Relaxed surfaces of HfZrIr (Fmmm)

Miller indices refer to the conventional cell with roughly a = 9.2 Å, b = 9.2 Å, c = 5.7 Å. A slab's termination, or an adsorbate's site, needn't be the most stable one. Unless it was free, the lattice is the bulk crystal's, which may come from another functional.

A (311) slab (8 Hf, 8 Ir and 8 Zr atoms), relaxed in r2SCAN:
24
Lattice="5.3471 0 0 -0.6989 8.6349 0 0 0 24.1401" pbc="T T F"
Ir 2.707 1.247 7.746
Zr 4.427 5.897 7.914
Hf 0.124 0.971 8.203
Hf 1.686 3.782 8.266
Ir 4.372 3.42 8.696
Zr 1.889 7.372 8.742
Ir 0.483 5.387 10.082
Zr 2.833 1.444 10.316
Hf 3.152 4.948 10.781
Hf 4.649 7.831 10.754
Zr 0.225 2.767 11.223
Ir 1.969 7.427 11.396
Ir 4.229 0.75 12.744
Zr 0.626 5.41 12.917
Hf 1.549 0.346 13.386
Hf 3.045 3.229 13.359
Zr 3.365 6.733 13.824
Ir 0.368 2.79 14.058
Zr 4.308 0.806 15.398
Ir 1.825 4.757 15.444
Hf 4.511 4.395 15.874
Hf 0.726 7.206 15.938
Zr 1.771 2.281 16.226
Ir 3.491 6.93 16.394

A (311) slab with F added as an adsorbate (1 F, 16 Hf, 16 Ir and 16 Zr atoms), relaxed in r2SCAN with the first 24 atoms held:
49
Lattice="4.6482 8.6349 0 -6.046 8.6349 0 0 0 24.1401" pbc="T T F"
Ir -3.339 9.882 6.496
Ir 2.008 9.882 6.496
Zr -0.92 5.897 6.664
Zr -1.619 14.531 6.664
Hf 0.124 0.971 6.953
Hf 1.686 3.782 7.016
Hf -0.574 9.606 6.953
Hf 0.987 12.417 7.016
Ir -0.975 3.42 7.446
Ir -1.674 12.055 7.446
Zr -3.458 7.372 7.492
Zr 1.889 7.372 7.492
Ir 0.483 5.387 8.832
Ir -0.216 14.022 8.832
Zr -3.213 10.079 9.066
Zr 2.134 10.079 9.066
Hf -2.195 4.948 9.531
Hf -0.699 7.831 9.504
Hf -2.894 13.583 9.531
Hf -1.397 16.466 9.504
Zr 0.225 2.767 9.973
Zr -0.474 11.402 9.973
Ir -3.378 7.427 10.146
Ir 1.969 7.427 10.146
Ir -1.818 9.382 11.538
Ir 3.556 9.37 11.481
Zr 0.61 5.422 11.653
Zr -0.057 14.017 11.674
Hf 0.852 9.028 12.109
Hf -2.994 11.861 12.106
Hf 2.378 11.866 12.097
Hf -4.476 8.982 12.165
Zr 3.365 6.729 12.564
Zr -2.006 6.753 12.582
Ir 0.385 2.782 12.781
Ir -0.345 11.445 12.838
Ir 1.822 4.796 14.124
Zr 3.682 9.396 14.147
Zr -1.692 9.462 14.234
Ir 1.077 13.412 14.23
Hf -0.838 4.446 14.588
Hf -4.639 7.176 14.725
Hf 0.734 7.255 14.7
Hf -1.573 12.944 14.741
Zr 1.239 10.911 14.884
Zr -4.297 11 14.994
Ir -1.846 6.944 15.145
Ir 3.484 6.872 15.14
F -2.252 11.151 15.887

A (311) slab with F added as an adsorbate (1 F, 16 Hf, 16 Ir and 16 Zr atoms), relaxed in r2SCAN with the first 24 atoms held:
49
Lattice="4.6482 8.6349 0 -6.046 8.6349 0 0 0 24.1401" pbc="T T F"
Ir -3.339 9.882 6.496
Ir 2.008 9.882 6.496
Zr -0.92 5.897 6.664
Zr -1.619 14.531 6.664
Hf 0.124 0.971 6.953
Hf 1.686 3.782 7.016
Hf -0.574 9.606 6.953
Hf 0.987 12.417 7.016
Ir -0.975 3.42 7.446
Ir -1.674 12.055 7.446
Zr -3.458 7.372 7.492
Zr 1.889 7.372 7.492
Ir 0.483 5.387 8.832
Ir -0.216 14.022 8.832
Zr -3.213 10.079 9.066
Zr 2.134 10.079 9.066
Hf -2.195 4.948 9.531
Hf -0.699 7.831 9.504
Hf -2.894 13.583 9.531
Hf -1.397 16.466 9.504
Zr 0.225 2.767 9.973
Zr -0.474 11.402 9.973
Ir -3.378 7.427 10.146
Ir 1.969 7.427 10.146
Ir -1.819 9.371 11.54
Ir 3.535 9.396 11.474
Zr 0.642 5.43 11.659
Zr -0.085 14.028 11.665
Hf 0.84 9.014 12.11
Hf -2.996 11.866 12.131
Hf 2.333 11.855 12.107
Hf -4.482 8.997 12.164
Zr 3.384 6.75 12.558
Zr -1.998 6.758 12.552
Ir 0.363 2.825 12.76
Ir -0.354 11.386 12.883
Zr 3.634 9.437 14.134
Ir 1.827 4.793 14.18
Ir 1.133 13.396 14.186
Zr -1.763 9.431 14.299
Hf -0.83 4.415 14.603
Hf -1.509 13.125 14.576
Hf -4.619 7.205 14.684
Hf 0.773 7.233 14.69
Zr 1.152 10.916 14.962
Zr -4.35 10.977 14.998
Ir -1.827 6.886 15.116
Ir 3.505 6.96 15.159
F -2.668 10.298 16.069

A (311) slab with F added as an adsorbate (1 F, 16 Hf, 16 Ir and 16 Zr atoms), relaxed in r2SCAN with the first 24 atoms held:
49
Lattice="4.6482 8.6349 0 -6.046 8.6349 0 0 0 24.1401" pbc="T T F"
Ir -3.339 9.882 6.496
Ir 2.008 9.882 6.496
Zr -0.92 5.897 6.664
Zr -1.619 14.531 6.664
Hf 0.124 0.971 6.953
Hf 1.686 3.782 7.016
Hf -0.574 9.606 6.953
Hf 0.987 12.417 7.016
Ir -0.975 3.42 7.446
Ir -1.674 12.055 7.446
Zr -3.458 7.372 7.492
Zr 1.889 7.372 7.492
Ir 0.483 5.387 8.832
Ir -0.216 14.022 8.832
Zr -3.213 10.079 9.066
Zr 2.134 10.079 9.066
Hf -2.195 4.948 9.531
Hf -0.699 7.831 9.504
Hf -2.894 13.583 9.531
Hf -1.397 16.466 9.504
Zr 0.225 2.767 9.973
Zr -0.474 11.402 9.973
Ir -3.378 7.427 10.146
Ir 1.969 7.427 10.146
Ir -1.84 9.401 11.525
Ir 3.551 9.367 11.493
Zr 0.632 5.41 11.666
Zr -0.047 14.036 11.665
Hf -4.482 8.971 12.147
Hf 0.863 8.991 12.128
Hf -3.007 11.871 12.124
Hf 2.376 11.866 12.11
Zr -1.954 6.732 12.565
Zr 3.396 6.738 12.554
Ir 0.403 2.759 12.81
Ir -0.335 11.432 12.823
Zr 3.609 9.448 14.127
Ir 1.858 4.754 14.189
Zr -1.675 9.429 14.175
Ir 1.143 13.388 14.202
Hf -0.81 4.414 14.593
Hf -1.503 13.032 14.622
Hf -4.598 7.172 14.698
Hf 0.761 7.208 14.68
Zr 1.107 10.91 14.978
Ir -1.818 6.912 15.137
Ir 3.513 6.937 15.119
Zr -4.279 10.966 15.211
F -4.344 10.647 17.11

A (131) slab (8 Hf, 8 Ir and 8 Zr atoms), relaxed in r2SCAN:
24
Lattice="5.4671 0 0 0.9209 8.614 0 0 0 23.9611" pbc="T T F"
Ir 3.692 7.483 7.741
Hf 1.1 3.541 7.976
Zr 0.876 7.21 8.121
Zr 3.85 1.441 8.201
Ir 1.102 1.039 8.673
Hf 3.693 5.012 8.713
Ir 5.093 3.038 10.025
Hf 3.539 7.751 10.268
Zr 2.382 2.615 10.735
Zr 0.939 5.495 10.698
Hf 5.323 0.471 11.135
Ir 3.684 5.143 11.321
Ir 2.109 7.098 12.64
Hf 5.016 3.156 12.826
Zr 2.49 1.012 13.226
Zr 4.855 6.747 13.263
Hf 2.254 4.49 13.693
Ir 5.247 0.589 13.937
Hf 2.1 7.229 15.248
Ir 3.77 2.588 15.288
Zr 1.023 2.187 15.76
Zr 4.917 5.031 15.84
Hf 3.772 0.086 15.986
Ir 2.102 4.758 16.22

A (131) slab with F added as an adsorbate (1 F, 16 Hf, 16 Ir and 16 Zr atoms), relaxed in r2SCAN with the first 24 atoms held:
49
Lattice="-4.5462 8.614 0 -6.3879 -8.614 0 0 0 23.9611" pbc="T T F"
Ir -8.163 -1.131 6.491
Ir -2.696 -1.131 6.491
Hf -5.288 -5.073 6.726
Hf -4.367 3.541 6.726
Zr -5.511 -1.404 6.871
Zr -4.591 7.21 6.871
Zr -7.084 1.441 6.951
Zr -1.617 1.441 6.951
Ir -9.832 1.039 7.423
Ir -4.365 1.039 7.423
Hf -8.162 -3.602 7.463
Hf -2.695 -3.602 7.463
Ir -6.762 -5.576 8.775
Ir -5.842 3.038 8.775
Hf -8.316 -0.863 9.018
Hf -2.849 -0.863 9.018
Zr -5.449 -3.119 9.448
Zr -4.528 5.495 9.448
Zr -8.552 2.615 9.485
Zr -3.085 2.615 9.485
Hf -6.532 -8.143 9.885
Hf -5.611 0.471 9.885
Ir -8.171 -3.471 10.071
Ir -2.704 -3.471 10.071
Ir -9.764 -1.525 11.383
Ir -4.284 -1.523 11.421
Hf -6.824 -5.447 11.568
Hf -5.919 3.123 11.586
Zr -7.001 -1.827 11.974
Zr -1.561 -1.846 12.035
Zr -8.465 1.018 11.96
Zr -2.987 1.023 11.962
Hf -4.108 -4.105 12.446
Hf -3.221 4.473 12.427
Ir -6.605 -8.019 12.652
Ir -5.683 0.574 12.727
Hf -9.823 -1.429 13.993
Ir -1.675 2.62 13.988
Hf -4.324 -1.369 14.081
Ir -7.116 2.613 14.058
Zr -5.372 -6.394 14.481
Zr -6.939 -3.537 14.586
Zr -4.42 2.143 14.578
Zr -6.009 5.016 14.619
Hf -7.292 0.101 14.678
Hf -1.672 0.146 14.738
Ir -4.296 -3.85 14.97
Ir -3.368 4.705 14.959
F -3.609 0.131 15.67

A (131) slab with F added as an adsorbate (1 F, 16 Hf, 16 Ir and 16 Zr atoms), relaxed in r2SCAN with the first 24 atoms held:
49
Lattice="-4.5462 8.614 0 -6.3879 -8.614 0 0 0 23.9611" pbc="T T F"
Ir -8.163 -1.131 6.491
Ir -2.696 -1.131 6.491
Hf -5.288 -5.073 6.726
Hf -4.367 3.541 6.726
Zr -5.511 -1.404 6.871
Zr -4.591 7.21 6.871
Zr -7.084 1.441 6.951
Zr -1.617 1.441 6.951
Ir -9.832 1.039 7.423
Ir -4.365 1.039 7.423
Hf -8.162 -3.602 7.463
Hf -2.695 -3.602 7.463
Ir -6.762 -5.576 8.775
Ir -5.842 3.038 8.775
Hf -8.316 -0.863 9.018
Hf -2.849 -0.863 9.018
Zr -5.449 -3.119 9.448
Zr -4.528 5.495 9.448
Zr -8.552 2.615 9.485
Zr -3.085 2.615 9.485
Hf -6.532 -8.143 9.885
Hf -5.611 0.471 9.885
Ir -8.171 -3.471 10.071
Ir -2.704 -3.471 10.071
Ir -9.745 -1.507 11.366
Ir -4.231 -1.502 11.403
Hf -6.831 -5.449 11.559
Hf -5.952 3.146 11.576
Zr -6.967 -1.862 12.013
Zr -1.509 -1.866 12.028
Zr -8.419 1.002 12.019
Zr -2.931 0.99 11.973
Hf -4.114 -4.103 12.448
Hf -3.245 4.48 12.388
Ir -6.543 -7.989 12.709
Ir -5.611 0.61 12.699
Hf -9.625 -1.41 13.942
Ir -1.73 2.652 13.935
Hf -4.226 -1.377 14.028
Ir -7.187 2.544 14.074
Zr -6.945 -3.586 14.573
Zr -4.418 2.136 14.552
Zr -6.058 4.968 14.588
Zr -5.349 -6.487 14.744
Hf -7.066 0.005 14.728
Hf -1.544 0.205 14.84
Ir -3.371 4.757 14.908
Ir -4.311 -3.901 14.97
F -6.411 -7.801 16.158

A (131) slab with F added as an adsorbate (1 F, 16 Hf, 16 Ir and 16 Zr atoms), relaxed in r2SCAN with the first 24 atoms held:
49
Lattice="-4.5462 8.614 0 -6.3879 -8.614 0 0 0 23.9611" pbc="T T F"
Ir -8.163 -1.131 6.491
Ir -2.696 -1.131 6.491
Hf -5.288 -5.073 6.726
Hf -4.367 3.541 6.726
Zr -5.511 -1.404 6.871
Zr -4.591 7.21 6.871
Zr -7.084 1.441 6.951
Zr -1.617 1.441 6.951
Ir -9.832 1.039 7.423
Ir -4.365 1.039 7.423
Hf -8.162 -3.602 7.463
Hf -2.695 -3.602 7.463
Ir -6.762 -5.576 8.775
Ir -5.842 3.038 8.775
Hf -8.316 -0.863 9.018
Hf -2.849 -0.863 9.018
Zr -5.449 -3.119 9.448
Zr -4.528 5.495 9.448
Zr -8.552 2.615 9.485
Zr -3.085 2.615 9.485
Hf -6.532 -8.143 9.885
Hf -5.611 0.471 9.885
Ir -8.171 -3.471 10.071
Ir -2.704 -3.471 10.071
Ir -9.712 -1.494 11.414
Ir -4.299 -1.529 11.38
Hf -6.863 -5.465 11.575
Hf -5.912 3.149 11.576
Zr -7.009 -1.88 12.027
Zr -1.543 -1.855 12
Zr -8.432 1.011 11.995
Zr -3.007 1.015 11.978
Hf -4.161 -4.128 12.419
Hf -3.236 4.489 12.431
Ir -6.596 -8.011 12.695
Ir -5.726 0.552 12.695
Hf -9.815 -1.399 14.015
Hf -4.285 -1.389 13.971
Ir -7.194 2.588 14.025
Ir -1.702 2.586 14.049
Zr -5.395 -6.437 14.519
Zr -4.467 2.21 14.471
Zr -6.967 -3.623 14.608
Zr -6.055 5.035 14.578
Hf -1.719 0.072 14.721
Ir -4.304 -3.858 14.939
Hf -7.17 0.122 14.948
Ir -3.4 4.739 14.959
F -6.926 -0.227 16.814
